Relaxed structures from a DFT study of the L12 Al3Sc(111) / 8.1 C atoms per nm² / L12 Al3Sc(111) junction

They can include metastable forms and reference structures, such as a clean host or a free molecule. Learned potentials proposed many of the starting structures, and made any amorphous part.

The stack (Al90C7Sc30), relaxed in r2SCAN under constraints:
127
Lattice="10.0101 0 0 -5.005 8.669 0 0 0 35" pbc="T T F"
Al 1.668 0 6.5
Sc 6.673 0 6.5
Al -0.834 1.445 6.5
Al 4.171 1.445 6.5
Sc 1.668 2.89 6.5
Al 6.673 2.89 6.5
Al -0.834 4.335 6.5
Al 4.171 4.335 6.5
Sc -3.337 5.779 6.5
Al 1.668 5.779 6.5
Al -0.834 7.224 6.5
Al 4.171 7.224 6.5
Sc 3.337 0 8.859
Al 8.342 0 8.859
Al 0.834 1.445 8.859
Al 5.839 1.445 8.859
Sc -1.668 2.89 8.859
Al 3.337 2.89 8.859
Al 0.834 4.335 8.859
Al 5.839 4.335 8.859
Al -1.668 5.779 8.859
Sc 3.337 5.779 8.859
Al -4.171 7.224 8.859
Al 0.834 7.224 8.859
Sc 0.001 0 11.245
Al 7.506 1.439 11.217
Al 2.501 1.45 11.217
Al -0.005 2.896 11.233
Sc 5.006 2.89 11.245
Al -2.494 4.332 11.234
Al 2.501 4.343 11.233
Al 5.011 5.779 11.217
Al -2.494 7.227 11.234
Al 2.501 7.216 11.233
Al -0.005 8.663 11.233
Sc -0.001 5.779 11.281
Al 4.174 1.435 13.579
Al -0.831 1.454 13.579
Sc 1.669 2.891 13.595
Al 6.682 2.896 13.578
Al 4.163 4.338 13.578
Sc -3.333 5.779 13.595
Al 4.163 7.22 13.578
Al -3.328 8.663 13.577
Sc 1.669 8.668 13.595
Al -0.829 4.342 13.652
Al 1.659 5.779 13.653
Al -0.829 7.217 13.652
Sc 3.268 0.12 15.954
Al 0.761 1.429 16.023
Al 5.766 1.461 16.023
Sc 8.273 2.77 15.954
Al 3.388 2.945 16.023
Al 5.861 4.263 16.024
Sc 3.473 5.779 15.954
Al -4.149 7.296 16.024
Al 3.389 8.614 16.024
Al 0.878 4.258 16.236
Al -1.757 5.779 16.236
Al 0.878 7.301 16.236
C 5.005 0.123 17.291
C 0 2.767 17.291
C 2.609 4.273 17.291
C 7.401 4.273 17.291
C 0 5.779 17.291
C -2.609 7.285 17.291
C 2.609 7.285 17.291
Al -0.878 4.258 18.346
Al 1.756 5.779 18.346
Al -0.878 7.301 18.346
Sc 6.743 0.12 18.628
Al -0.761 1.429 18.56
Al 4.244 1.461 18.56
Sc 1.737 2.77 18.628
Al 6.622 2.945 18.559
Al 4.149 4.263 18.558
Sc 6.537 5.779 18.629
Al 4.149 7.296 18.558
Al -3.388 8.614 18.559
Al 0.829 4.342 20.93
Al -1.659 5.78 20.93
Al 0.829 7.217 20.93
Al 5.836 1.436 21.004
Al 0.831 1.454 21.004
Sc -1.669 2.891 20.988
Al 3.327 2.896 21.005
Al 5.847 4.338 21.005
Sc 3.333 5.78 20.988
Al -4.163 7.221 21.005
Sc -1.669 8.668 20.988
Al 3.327 8.663 21.005
Sc 10.008 0 23.338
Sc 5.003 2.89 23.338
Al 2.493 4.332 23.35
Sc 0 5.779 23.303
Al 2.493 7.227 23.35
Al 2.504 1.439 23.367
Al 7.509 1.451 23.367
Al 0.004 2.896 23.35
Al -2.502 4.343 23.35
Al 4.998 5.779 23.366
Al -2.502 7.216 23.35
Al 0.004 8.663 23.35
Al 1.667 0 25.725
Sc 6.672 0 25.725
Al -0.835 1.445 25.725
Al 4.17 1.445 25.725
Sc 1.667 2.89 25.725
Al 6.672 2.89 25.725
Al -0.835 4.335 25.725
Al 4.17 4.335 25.725
Sc -3.338 5.779 25.725
Al 1.667 5.779 25.725
Al -0.835 7.224 25.725
Al 4.17 7.224 25.725
Sc 3.336 0 28.084
Al 8.341 0 28.084
Al 0.833 1.445 28.084
Al 5.838 1.445 28.084
Sc -1.669 2.89 28.084
Al 3.336 2.89 28.084
Al 0.833 4.335 28.084
Al 5.838 4.335 28.084
Al -1.669 5.779 28.084
Sc 3.336 5.779 28.084
Al -4.172 7.224 28.084
Al 0.833 7.224 28.084

The stack (Al90C7Sc30), relaxed in r2SCAN under constraints:
127
Lattice="10.0101 0 0 -5.005 8.669 0 0 0 35" pbc="T T F"
Al 1.668 0 6.5
Sc 6.673 0 6.5
Al -0.834 1.445 6.5
Al 4.171 1.445 6.5
Sc 1.668 2.89 6.5
Al 6.673 2.89 6.5
Al -0.834 4.335 6.5
Al 4.171 4.335 6.5
Sc -3.337 5.779 6.5
Al 1.668 5.779 6.5
Al -0.834 7.224 6.5
Al 4.171 7.224 6.5
Sc 3.337 0 8.859
Al 8.342 0 8.859
Al 0.834 1.445 8.859
Al 5.839 1.445 8.859
Sc -1.668 2.89 8.859
Al 3.337 2.89 8.859
Al 0.834 4.335 8.859
Al 5.839 4.335 8.859
Al -1.668 5.779 8.859
Sc 3.337 5.779 8.859
Al -4.171 7.224 8.859
Al 0.834 7.224 8.859
Sc 0.001 0 11.242
Al 2.501 1.45 11.215
Al 7.506 1.44 11.215
Al -0.009 2.895 11.234
Sc 5.006 2.89 11.242
Al -2.491 4.328 11.235
Al 2.503 4.346 11.234
Al 5.011 5.779 11.215
Al -2.491 7.231 11.235
Al 2.503 7.212 11.234
Al -0.009 8.664 11.234
Sc 0 5.779 11.278
Sc 6.676 0.002 13.602
Al 4.176 1.44 13.58
Al -0.829 1.45 13.58
Sc 1.671 2.888 13.602
Al 6.678 2.895 13.579
Al -0.834 4.335 13.648
Al 4.166 4.334 13.58
Sc -3.337 5.779 13.601
Al 1.668 5.779 13.649
Al -0.834 7.224 13.648
Al 4.166 7.225 13.58
Al -3.333 8.663 13.579
Sc 3.251 0.151 15.981
Al 0.754 1.445 16.022
Al 5.759 1.444 16.022
Sc 8.256 2.739 15.981
Al 3.379 2.959 16.022
Al 5.881 4.265 16.021
Sc 3.511 5.779 15.981
Al -4.129 7.294 16.021
Al 3.379 8.599 16.022
Al 0.903 4.219 16.156
Al -1.8 5.779 16.155
Al 0.903 7.34 16.156
C 0.001 5.779 17.03
C 4.996 0.103 17.31
C -0.009 2.787 17.31
C 2.599 4.291 17.31
C 7.424 4.274 17.309
C -2.586 7.284 17.309
C 2.599 7.268 17.31
Al -0.823 4.353 18.277
Al 1.649 5.779 18.278
Al -0.823 7.205 18.277
Al -0.801 1.432 18.502
Al 4.204 1.457 18.502
Al 6.647 2.912 18.501
Al 4.167 4.301 18.502
Al 4.167 7.257 18.502
Al -3.364 8.647 18.501
Sc 6.732 0.098 18.621
Sc 1.726 2.792 18.621
Sc 6.562 5.779 18.621
Sc 0.003 0 20.864
Sc 5.008 2.89 20.864
Sc 0.003 5.779 20.854
Al 2.536 1.39 20.981
Al 7.541 1.5 20.981
Al -0.002 2.893 20.971
Al -2.496 4.332 20.969
Al 2.504 4.34 20.969
Al 4.943 5.779 20.983
Al -2.496 7.226 20.969
Al 2.504 7.219 20.969
Al -0.002 8.666 20.971
Al 8.343 0.004 23.31
Al 0.838 1.443 23.31
Al 5.843 1.447 23.31
Sc -1.661 2.901 23.321
Al 3.338 2.886 23.31
Al 0.834 4.336 23.305
Al 5.838 4.336 23.31
Al -1.665 5.779 23.305
Sc 3.323 5.779 23.321
Al 0.834 7.223 23.305
Al 5.838 7.222 23.31
Sc -1.661 8.657 23.321
Al 1.669 0 25.69
Sc 6.674 0 25.69
Al -0.834 1.445 25.69
Al 4.171 1.445 25.69
Sc 1.669 2.89 25.69
Al 6.674 2.89 25.69
Al -0.834 4.334 25.69
Al 4.171 4.334 25.69
Sc -3.336 5.779 25.69
Al 1.669 5.779 25.69
Al -0.834 7.224 25.69
Al 4.172 7.224 25.69
Sc 0.001 0 28.049
Al 5.006 0 28.049
Al 2.503 1.445 28.049
Al 7.508 1.445 28.049
Al 0.001 2.89 28.049
Sc 5.006 2.89 28.049
Al -2.502 4.334 28.049
Al 2.503 4.334 28.049
Sc 0.001 5.779 28.049
Al 5.006 5.779 28.049
Al -2.502 7.224 28.049
Al 2.503 7.224 28.049

The stack (Al90C7Sc30), relaxed in r2SCAN under constraints:
127
Lattice="10.0101 0 0 -5.005 8.669 0 0 0 35" pbc="T T F"
Al 1.668 0 6.5
Sc 6.673 0 6.5
Al -0.834 1.445 6.5
Al 4.171 1.445 6.5
Sc 1.668 2.89 6.5
Al 6.673 2.89 6.5
Al -0.834 4.335 6.5
Al 4.171 4.335 6.5
Sc -3.337 5.779 6.5
Al 1.668 5.779 6.5
Al -0.834 7.224 6.5
Al 4.171 7.224 6.5
Sc 3.337 0 8.859
Al 8.342 0 8.859
Al 0.834 1.445 8.859
Al 5.839 1.445 8.859
Sc -1.668 2.89 8.859
Al 3.337 2.89 8.859
Al 0.834 4.335 8.859
Al 5.839 4.335 8.859
Al -1.668 5.779 8.859
Sc 3.337 5.779 8.859
Al -4.171 7.224 8.859
Al 0.834 7.224 8.859
Sc 9.979 0.01 11.245
Al 2.5 1.423 11.24
Al 7.528 1.476 11.206
Al -0.004 2.895 11.241
Al 2.514 4.308 11.242
Al 5.011 5.775 11.238
Al 2.522 7.18 11.196
Al -2.51 7.252 11.246
Al -0.002 8.662 11.184
Sc 5.025 2.876 11.27
Al -2.495 4.353 11.253
Sc -0.003 5.783 11.268
Sc 1.732 8.629 13.507
Al 1.594 0.016 13.558
Al 4.164 1.404 13.586
Al 9.166 1.455 13.624
Al 4.201 4.298 13.639
Al 1.688 5.725 13.564
Al -0.846 7.216 13.617
Al 4.178 7.213 13.587
Sc 1.667 2.87 13.665
Al 6.671 2.915 13.65
Al -0.824 4.385 13.712
Sc -3.354 5.82 13.678
C -0.024 8.619 14.792
Sc 3.151 0.038 16.013
Al 5.668 1.449 16.019
Sc 8.267 2.853 15.999
Sc 3.28 5.736 15.965
Al 0.681 1.512 16.11
Al 3.269 2.951 16.054
Al 0.766 4.249 16.101
Al 5.852 4.302 16.125
Al -1.787 5.713 16.126
Al 5.783 7.203 16.117
Al 3.333 8.615 16.094
Al 0.74 7.34 16.218
C 6.7 0.267 17.232
C 1.503 5.717 17.248
C 1.44 0.096 17.311
C 4.118 1.655 17.29
C 4.176 7.232 17.308
C -0.989 7.112 17.421
Al 4.909 0.147 18.402
Al -0.21 2.94 18.539
Al 4.885 3.045 18.544
Al -0.04 5.76 18.523
Al -2.639 7.397 18.537
Al 9.894 0.049 18.563
Sc 2.368 1.601 18.648
Al 7.422 1.555 18.624
Al 2.406 4.42 18.561
Al 4.929 5.806 18.554
Sc 2.449 7.281 18.598
Sc 7.38 4.414 18.734
Al 3.241 0.072 20.948
Al 8.259 0.064 20.97
Al 0.715 1.493 20.995
Sc 5.733 1.516 20.996
Al 3.232 2.959 21.007
Al 8.229 2.951 21.041
Sc 0.699 4.391 20.968
Al 5.738 4.389 21.035
Al -1.753 5.849 21.025
Al 3.239 5.826 20.966
Sc 5.782 7.244 21.016
Al 0.729 7.289 20.956
Sc 9.078 1.494 23.345
Sc 4.07 4.4 23.344
Sc -0.932 7.299 23.335
Al 1.575 0.07 23.367
Al 6.576 0.057 23.362
Al 4.069 1.513 23.368
Al 6.576 2.948 23.382
Al 1.564 2.955 23.37
Al -0.931 4.396 23.372
Al 1.568 5.845 23.353
Al 6.583 5.839 23.381
Al 4.072 7.282 23.373
Al 4.908 0.062 25.738
Al 9.913 0.062 25.738
Sc 2.405 1.507 25.738
Al 7.41 1.507 25.738
Al -0.097 2.952 25.738
Al 4.908 2.952 25.738
Al 2.405 4.396 25.738
Sc 7.41 4.396 25.738
Al -0.097 5.841 25.738
Al 4.908 5.841 25.738
Al -2.6 7.286 25.738
Sc 2.405 7.286 25.738
Al 3.239 0.062 28.097
Al 8.245 0.062 28.097
Al 0.737 1.507 28.097
Sc 5.742 1.507 28.097
Al 3.239 2.952 28.097
Al 8.245 2.952 28.097
Sc 0.737 4.396 28.097
Al 5.742 4.396 28.097
Al -1.766 5.841 28.097
Al 3.239 5.841 28.097
Al 0.737 7.286 28.097
Sc 5.742 7.286 28.097

The stack (Al90C7Sc30), relaxed in r2SCAN under constraints:
127
Lattice="10.0101 0 0 -5.005 8.669 0 0 0 35" pbc="T T F"
Al 1.668 0 6.5
Sc 6.673 0 6.5
Al -0.834 1.445 6.5
Al 4.171 1.445 6.5
Sc 1.668 2.89 6.5
Al 6.673 2.89 6.5
Al -0.834 4.335 6.5
Al 4.171 4.335 6.5
Sc -3.337 5.779 6.5
Al 1.668 5.779 6.5
Al -0.834 7.224 6.5
Al 4.171 7.224 6.5
Sc 3.337 0 8.859
Al 8.342 0 8.859
Al 0.834 1.445 8.859
Al 5.839 1.445 8.859
Sc -1.668 2.89 8.859
Al 3.337 2.89 8.859
Al 0.834 4.335 8.859
Al 5.839 4.335 8.859
Al -1.668 5.779 8.859
Sc 3.337 5.779 8.859
Al -4.171 7.224 8.859
Al 0.834 7.224 8.859
Al 5.003 -0.001 11.231
Al 7.511 1.443 11.23
Al 2.505 1.454 11.216
Al -0.001 2.895 11.231
Al -2.496 4.333 11.236
Al 2.51 4.344 11.229
Al 5.013 5.781 11.212
Al -2.499 7.234 11.23
Al 2.5 7.221 11.219
Sc 0.001 0.007 11.251
Sc 5.015 2.889 11.251
Sc -0.005 5.785 11.263
Al 1.667 0.012 13.585
Al -0.832 1.444 13.633
Al 4.197 1.444 13.577
Sc 1.699 2.897 13.596
Al 6.663 2.883 13.631
Al -0.828 4.333 13.613
Al 4.181 4.348 13.572
Sc -3.326 5.797 13.6
Al 1.651 5.758 13.601
Al 4.177 7.222 13.555
Sc 1.675 8.614 13.607
Al -0.851 7.23 13.653
Sc 3.374 5.817 15.893
Sc 3.265 0.138 15.969
Al 0.782 1.47 15.974
Sc 8.31 2.87 16.008
Al 3.487 3.006 16.003
Al 5.86 4.389 15.951
Al 5.771 7.326 16.044
Al 3.368 8.653 16.033
Al 5.833 1.458 16.084
Al 0.899 4.292 16.146
Al 0.709 7.266 16.059
Al -1.82 5.844 16.212
C -0.011 5.744 17.14
C 5.024 0.071 17.286
C 7.497 1.324 17.27
C 0.086 2.845 17.281
C 2.59 4.319 17.263
C -2.683 7.306 17.291
C 7.234 4.349 17.49
Al 1.763 2.845 18.424
Al -0.839 4.304 18.385
Al 1.68 5.711 18.444
Al -3.391 5.918 18.531
Al 4.15 7.144 18.525
Al 1.686 8.602 18.472
Al 1.705 0.04 18.573
Sc -0.756 1.364 18.614
Al 4.202 1.427 18.55
Al 6.788 2.733 18.555
Sc 4.297 4.272 18.601
Sc -0.835 7.244 18.566
Al 3.329 0.007 20.939
Al 3.327 2.886 20.945
Al 8.35 2.87 20.925
Al 3.32 5.744 20.934
Al -1.677 5.763 20.933
Al 0.834 7.212 20.936
Al 0.833 1.442 20.987
Sc 5.837 1.461 20.977
Sc 0.815 4.319 20.953
Al 5.843 4.326 21.02
Sc 5.813 7.2 20.953
Al 3.316 8.641 20.954
Sc 2.507 1.44 23.304
Al 7.519 1.43 23.327
Al 0.005 2.878 23.334
Al 5.009 2.882 23.343
Sc -2.489 4.322 23.308
Al 2.509 4.325 23.323
Al -0.002 5.77 23.321
Al 5.001 5.766 23.333
Al -2.499 7.215 23.324
Sc 2.495 7.209 23.292
Al 0 8.659 23.336
Al 5.005 8.651 23.336
Al 4.171 1.435 25.699
Sc 9.176 1.435 25.699
Al 1.669 2.879 25.699
Al 6.674 2.879 25.699
Al -0.834 4.324 25.699
Sc 4.171 4.324 25.699
Al 1.669 5.769 25.699
Al 6.674 5.769 25.699
Sc -0.834 7.214 25.699
Al 4.171 7.214 25.699
Al -3.336 8.659 25.699
Al 1.669 8.659 25.699
Al 0.835 1.435 28.058
Sc 5.84 1.435 28.058
Al 3.337 2.879 28.058
Al 8.342 2.879 28.058
Sc 0.835 4.324 28.058
Al 5.84 4.324 28.058
Al -1.668 5.769 28.058
Al 3.337 5.769 28.058
Al 0.835 7.214 28.058
Sc 5.84 7.214 28.058
Al -1.668 8.659 28.058
Al 3.337 8.659 28.058

The stack (Al90C7Sc30), relaxed in r2SCAN under constraints:
127
Lattice="10.0101 0 0 -5.005 8.669 0 0 0 35" pbc="T T F"
Al 1.668 0 6.5
Sc 6.673 0 6.5
Al -0.834 1.445 6.5
Al 4.171 1.445 6.5
Sc 1.668 2.89 6.5
Al 6.673 2.89 6.5
Al -0.834 4.335 6.5
Al 4.171 4.335 6.5
Sc -3.337 5.779 6.5
Al 1.668 5.779 6.5
Al -0.834 7.224 6.5
Al 4.171 7.224 6.5
Sc 3.337 0 8.859
Al 8.342 0 8.859
Al 0.834 1.445 8.859
Al 5.839 1.445 8.859
Sc -1.668 2.89 8.859
Al 3.337 2.89 8.859
Al 0.834 4.335 8.859
Al 5.839 4.335 8.859
Al -1.668 5.779 8.859
Sc 3.337 5.779 8.859
Al -4.171 7.224 8.859
Al 0.834 7.224 8.859
Al 5.005 0.001 11.235
Al 2.505 1.443 11.236
Al 7.507 1.436 11.221
Al -0.005 2.886 11.229
Sc 5.007 2.891 11.249
Al -2.504 4.335 11.232
Al 2.498 4.329 11.221
Sc -0.012 5.78 11.242
Al 5.006 5.778 11.232
Al -2.5 7.227 11.241
Al 2.505 7.217 11.23
Sc -4.998 8.658 11.243
Al 9.178 1.426 13.55
Al 1.654 5.77 13.549
Al 1.664 0.003 13.626
Al 4.188 1.468 13.624
Sc 1.645 2.902 13.618
Al 6.669 2.903 13.584
Al -0.85 4.345 13.612
Al 4.188 4.335 13.585
Sc -3.326 5.792 13.616
Al -0.825 7.22 13.626
Al 4.191 7.215 13.612
Sc 1.696 8.653 13.618
Sc 8.293 2.797 15.911
Sc 3.281 5.69 15.91
Sc 3.367 0.048 15.998
Al 5.848 1.461 16.021
Al 3.349 2.904 16.021
Al 0.789 4.214 16.005
Al 3.256 8.569 16.008
Al 0.89 1.546 16.082
Al 5.789 4.248 16.14
Al 0.898 7.322 16.084
Al -1.627 5.747 16.199
Al 5.793 7.243 16.199
C 9.884 0.194 17.12
C 0.234 5.766 17.121
C 5.16 0.065 17.291
C 2.483 1.611 17.29
C 7.495 4.272 17.263
C 4.956 5.738 17.264
C -2.504 7.22 17.383
Al 1.665 0.115 18.371
Al 6.646 5.731 18.387
Al -0.733 7.278 18.371
Al 6.826 2.852 18.548
Al 4.064 4.447 18.548
Al 6.683 0.065 18.591
Al 9.178 1.437 18.604
Sc 4.258 1.594 18.603
Al 1.721 2.929 18.59
Sc -0.76 4.306 18.608
Al 1.661 5.775 18.607
Sc 4.112 7.275 18.609
Al 3.348 0.02 20.907
Sc 5.851 4.357 20.942
Al -1.667 5.812 20.919
Al -4.143 7.242 20.919
Al 8.354 0.035 20.967
Sc 0.85 1.447 20.978
Al 5.857 1.462 20.975
Al -1.65 2.924 20.977
Al 3.342 2.915 20.973
Al 0.858 4.363 20.969
Al 3.358 5.813 20.978
Sc 0.826 7.24 20.979
Al 0.013 0.015 23.333
Al 5.013 0.029 23.334
Al 2.523 1.466 23.335
Sc 7.522 1.468 23.316
Al 5.026 2.927 23.346
Al -2.484 4.364 23.326
Sc 2.517 4.358 23.317
Al 0.007 5.797 23.333
Al 5.021 5.81 23.326
Sc -2.485 7.252 23.285
Al 0.018 2.909 23.352
Al 2.511 7.249 23.351
Al 1.684 0.026 25.703
Al 6.689 0.026 25.703
Al -0.818 1.471 25.703
Sc 4.187 1.471 25.703
Al 1.684 2.916 25.703
Al 6.689 2.916 25.703
Sc -0.818 4.36 25.703
Al 4.187 4.36 25.703
Al -3.321 5.805 25.703
Al 1.684 5.805 25.703
Al -0.818 7.25 25.703
Sc 4.187 7.25 25.703
Al 3.353 0.026 28.062
Al 8.358 0.026 28.062
Sc 0.85 1.471 28.062
Al 5.855 1.471 28.062
Al -1.653 2.916 28.062
Al 3.353 2.916 28.062
Al 0.85 4.36 28.062
Sc 5.855 4.36 28.062
Al -1.653 5.805 28.062
Al 3.353 5.805 28.062
Al -4.155 7.25 28.062
Sc 0.85 7.25 28.062

The stack (Al90C7Sc30), relaxed in r2SCAN under constraints:
127
Lattice="10.0101 0 0 -5.005 8.669 0 0 0 35" pbc="T T F"
Al 1.668 0 6.5
Sc 6.673 0 6.5
Al -0.834 1.445 6.5
Al 4.171 1.445 6.5
Sc 1.668 2.89 6.5
Al 6.673 2.89 6.5
Al -0.834 4.335 6.5
Al 4.171 4.335 6.5
Sc -3.337 5.779 6.5
Al 1.668 5.779 6.5
Al -0.834 7.224 6.5
Al 4.171 7.224 6.5
Sc 3.337 0 8.859
Al 8.342 0 8.859
Al 0.834 1.445 8.859
Al 5.839 1.445 8.859
Sc -1.668 2.89 8.859
Al 3.337 2.89 8.859
Al 0.834 4.335 8.859
Al 5.839 4.335 8.859
Al -1.668 5.779 8.859
Sc 3.337 5.779 8.859
Al -4.171 7.224 8.859
Al 0.834 7.224 8.859
Sc 10.006 0 11.223
Al 2.501 1.447 11.232
Al 7.504 1.439 11.233
Al -0.008 2.889 11.237
Sc 5.014 2.892 11.228
Al -2.495 4.331 11.244
Al 2.504 4.33 11.232
Sc -0.007 5.775 11.247
Al 5.014 5.778 11.232
Al -2.502 7.226 11.242
Al 2.501 7.213 11.241
Al 0 8.667 11.243
Al 1.646 0.013 13.552
Al 9.172 1.419 13.572
Al 4.169 1.45 13.554
Al 6.659 2.889 13.603
Al -0.833 4.333 13.628
Al 4.201 4.315 13.569
Al 1.644 5.767 13.58
Al -0.814 7.206 13.605
Al 4.173 7.22 13.559
Sc 1.657 2.899 13.661
Sc -3.315 5.801 13.68
Sc 1.663 8.648 13.654
Sc 3.355 5.713 15.925
Sc 3.296 0.052 15.961
Al 0.781 1.42 16.012
Al 5.712 1.646 15.979
Sc 8.309 2.753 15.978
Al 3.31 2.947 15.999
Al 5.859 4.312 16.046
Al 3.508 8.549 15.989
Al -4.11 7.175 16.097
Al 0.84 4.196 16.176
Al -1.703 5.762 16.152
Al 0.863 7.251 16.172
C 6.807 0.29 16.911
C 1.58 0.053 17.245
C 4.18 1.671 17.232
C 1.639 5.719 17.233
C -0.889 4.298 17.254
C -0.805 7.247 17.347
C 4.283 7.192 17.266
Al 5.013 0.189 18.308
Al -0.014 5.739 18.391
Al -0.007 0.02 18.484
Al -0.165 2.852 18.527
Al 4.929 3.032 18.505
Al 5.012 5.772 18.523
Sc 2.533 7.264 18.541
Al -2.488 7.354 18.467
Al 7.463 1.463 18.554
Sc 2.417 1.592 18.587
Al 2.483 4.419 18.558
Sc 7.448 4.316 18.681
Al 3.332 0.028 20.881
Al 8.351 0.017 20.913
Sc 5.819 1.453 20.911
Al -1.652 5.805 20.936
Al 3.323 5.799 20.911
Al 0.821 7.231 20.919
Al 0.816 1.443 20.966
Al 3.318 2.913 20.955
Al 8.319 2.9 20.977
Sc 0.801 4.338 20.95
Al 5.827 4.345 20.989
Sc -4.135 7.209 20.955
Al 1.66 0.017 23.314
Al 6.659 0.01 23.302
Sc 9.162 1.45 23.291
Al 4.153 1.462 23.305
Al 1.648 2.91 23.327
Al 6.655 2.894 23.325
Al -0.856 4.348 23.315
Sc 4.151 4.354 23.289
Al -3.346 5.795 23.327
Al 1.652 5.802 23.309
Sc -0.85 7.246 23.273
Al 4.157 7.238 23.316
Al 4.991 0.014 25.683
Al 9.996 0.014 25.683
Sc 2.488 1.459 25.683
Al 7.493 1.459 25.683
Al -0.014 2.903 25.683
Al 4.991 2.903 25.683
Al 2.488 4.348 25.683
Sc 7.493 4.348 25.683
Al -0.014 5.793 25.683
Al 4.991 5.793 25.683
Al -2.517 7.238 25.683
Sc 2.488 7.238 25.683
Al 3.322 0.014 28.042
Al 8.327 0.014 28.042
Al 0.82 1.459 28.042
Sc 5.825 1.459 28.042
Al 3.322 2.903 28.042
Al 8.327 2.903 28.042
Sc 0.82 4.348 28.042
Al 5.825 4.348 28.042
Al -1.683 5.793 28.042
Al 3.322 5.793 28.042
Al 0.82 7.238 28.042
Sc 5.825 7.238 28.042

The stack (Al90C7Sc30), relaxed in r2SCAN under constraints:
127
Lattice="10.0101 0 0 -5.005 8.669 0 0 0 35" pbc="T T F"
Al 1.668 0 6.5
Sc 6.673 0 6.5
Al -0.834 1.445 6.5
Al 4.171 1.445 6.5
Sc 1.668 2.89 6.5
Al 6.673 2.89 6.5
Al -0.834 4.335 6.5
Al 4.171 4.335 6.5
Sc -3.337 5.779 6.5
Al 1.668 5.779 6.5
Al -0.834 7.224 6.5
Al 4.171 7.224 6.5
Sc 3.337 0 8.859
Al 8.342 0 8.859
Al 0.834 1.445 8.859
Al 5.839 1.445 8.859
Sc -1.668 2.89 8.859
Al 3.337 2.89 8.859
Al 0.834 4.335 8.859
Al 5.839 4.335 8.859
Al -1.668 5.779 8.859
Sc 3.337 5.779 8.859
Al -4.171 7.224 8.859
Al 0.834 7.224 8.859
Al 5.006 0 11.163
Sc 9.979 0 11.245
Al 2.499 1.421 11.243
Al 7.534 1.48 11.204
Al 2.509 4.308 11.239
Al 5.009 5.77 11.237
Al -2.515 7.241 11.235
Al 2.522 7.178 11.19
Al -0.002 2.888 11.254
Sc 5.035 2.883 11.275
Al -2.487 4.347 11.272
Sc -0.002 5.78 11.269
Sc 1.695 8.642 13.452
Al 1.568 0.03 13.561
Al 4.164 1.463 13.584
Al 4.209 4.308 13.62
Al 1.7 5.726 13.586
Al -0.867 7.233 13.577
Al 4.147 7.243 13.621
Al 9.141 1.48 13.736
Sc 1.697 2.865 13.652
Sc 6.625 5.849 13.659
Al 6.743 2.916 13.798
Al -0.817 4.366 13.819
C 4.928 0.005 14.724
Sc 3.125 0.036 16.008
Al 5.706 1.379 16.035
Al 3.331 2.904 16.018
Sc 3.348 5.673 16.007
Al 0.628 1.516 16.12
Al 0.818 4.173 16.134
Al 5.883 4.244 16.104
Al -1.852 5.692 16.107
Sc 0.702 7.153 16.121
Al 5.75 7.236 16.082
Al 3.297 8.644 16.135
Al -1.702 2.972 16.302
C 1.415 0.086 17.306
C 6.661 0.17 17.291
C 4.126 1.61 17.3
C 4.182 7.191 17.322
C 1.574 5.562 17.351
C -1.089 6.995 17.485
Al 4.896 0.056 18.41
Al 9.89 0.018 18.596
Al 7.43 1.509 18.608
Al -0.177 2.891 18.626
Al 4.898 3.008 18.553
Al -0.004 5.723 18.58
Al 4.955 5.776 18.594
Sc 2.474 7.225 18.643
Al -2.695 7.373 18.581
Sc 2.374 1.554 18.662
Al 2.459 4.352 18.666
Sc 7.418 4.39 18.735
Al 3.249 0.028 20.976
Al 8.259 0.022 21.011
Al 0.735 1.45 21.042
Sc 5.741 1.474 21.018
Al 3.244 2.906 21.047
Sc 0.712 4.35 21.029
Al 3.255 5.786 21.018
Al 0.732 7.249 20.983
Sc 5.783 7.213 21.05
Al 8.23 2.914 21.067
Al 5.751 4.348 21.059
Al -1.752 5.806 21.075
Al 1.585 0.031 23.401
Al 6.583 0.021 23.396
Al 4.081 1.47 23.404
Sc 9.083 1.457 23.38
Al 1.575 2.911 23.411
Al 6.584 2.911 23.412
Al -0.928 4.356 23.412
Sc 4.081 4.358 23.382
Al 1.578 5.806 23.397
Al 6.592 5.797 23.414
Al 4.081 7.243 23.41
Sc -0.921 7.259 23.372
Al 4.916 0.022 25.774
Al 9.921 0.022 25.774
Sc 2.413 1.467 25.774
Al 7.418 1.467 25.774
Al -0.089 2.912 25.774
Al 4.916 2.912 25.774
Al 2.413 4.357 25.774
Sc 7.418 4.357 25.774
Al -0.089 5.802 25.774
Al 4.916 5.802 25.774
Al -2.592 7.247 25.774
Sc 2.413 7.247 25.774
Al 3.247 0.022 28.133
Al 8.252 0.022 28.133
Al 0.745 1.467 28.133
Sc 5.75 1.467 28.133
Al 3.247 2.912 28.133
Al 8.252 2.912 28.133
Sc 0.745 4.357 28.133
Al 5.75 4.357 28.133
Al -1.758 5.802 28.133
Al 3.247 5.802 28.133
Al 0.745 7.247 28.133
Sc 5.75 7.247 28.133
